Relaxed structures from a DFT study of the aqueous cleavage of the Ti-N bond of Ti(OH)3-NHTi(OH)3 (a cluster model of the oxidised surface of a nitride of Ti) by HCl; 3 further explicit waters, its parts already together

They can include metastable forms and fragments. Learned potentials proposed many of the starting structures.

The reactants' complex (1 Cl, 14 H, 1 N, 9 O and 2 Ti atoms, singlet), relaxed in B3LYP-D4 in a continuum of water:
27
pbc="F F F"
O -2.283 0.156 -0.098
Ti -1.259 1.571 0.241
O -0.221 2.044 -1.156
O -2.15 3.013 0.884
N 0.037 0.887 1.647
Ti 0.627 -1.166 1.44
O -1.006 -1.695 2.181
O 1.799 -0.426 -0.156
O 1.754 -1.468 2.6
Cl 0.692 -0.231 -3.058
O 2.476 2.162 -0.146
O 0.522 -2.819 0.119
O -1.366 -1.936 -1.531
H -2.028 -0.643 -0.64
H 0.045 1.365 -1.834
H -3.028 2.985 1.299
H -0.405 0.97 2.569
H -1.804 -1.473 1.673
H 2.175 0.498 -0.095
H 0.86 1.501 1.67
H 1.438 -0.483 -1.077
H 1.618 2.389 -0.558
H 3.149 2.417 -0.796
H 1.321 -3.025 -0.393
H -0.206 -2.659 -0.549
H -0.788 -1.452 -2.176
H -1.969 -2.482 -2.061

The products' complex (1 Cl, 14 H, 1 N, 9 O and 2 Ti atoms, singlet), relaxed in B3LYP-D4 in a continuum of water:
27
pbc="F F F"
O -1.312 -0.996 0.779
Ti -1.647 0.063 -0.838
O -3.474 -0.281 -0.768
O -0.592 -0.891 -1.972
N -2.189 1.325 -2.622
Ti 1.826 0.501 2.079
O 3.62 0.095 1.783
O 1.314 -1.228 1.019
O 1.5 1.72 1.004
Cl 2.096 1.525 4.204
O -0.097 -0.022 2.859
O -0.983 1.576 -0.098
O 2.157 -1.209 -1.527
H -1.77 -1.848 0.854
H -4.043 -0.27 -1.552
H 0.377 -1.02 -1.845
H -1.354 1.759 -3.024
H 4.023 -0.63 2.287
H 1.742 -1.269 0.124
H -2.632 0.79 -3.374
H -2.831 2.085 -2.382
H -0.747 -0.352 2.163
H -0.548 0.64 3.405
H 0.331 -1.292 0.843
H -0.069 1.648 0.287
H 2.607 -1.978 -1.911
H 2.698 -0.442 -1.776

An intermediate (1 Cl, 14 H, 1 N, 9 O and 2 Ti atoms, singlet), relaxed in B3LYP-D4 in a continuum of water:
27
pbc="F F F"
O 0.261 -1.554 -1.27
Ti 0.535 -1.402 0.575
O 2.345 -1.204 0.992
O -0.246 -2.629 1.395
N -0.369 0.349 1.199
Ti -1.156 1.618 -0.299
O -2.798 0.34 -0.078
O 0.782 1.9 -0.864
O -1.544 2.984 0.507
Cl -1.846 1.871 -2.539
O -2.908 -1.942 1.174
O 1.513 0.271 -2.776
O 2.744 1.536 0.855
H -0.333 -2.209 -1.668
H 2.801 -1.694 1.693
H 2.466 0.092 -2.765
H -1.097 0.151 1.893
H -2.829 -0.542 0.425
H 1.526 1.85 -0.186
H 0.337 0.902 1.699
H -3.444 0.285 -0.799
H -3.292 -1.844 2.059
H -1.986 -2.272 1.322
H 1.098 1.334 -1.641
H 1.093 -0.504 -2.317
H 2.738 0.551 0.935
H 3.609 1.762 0.48
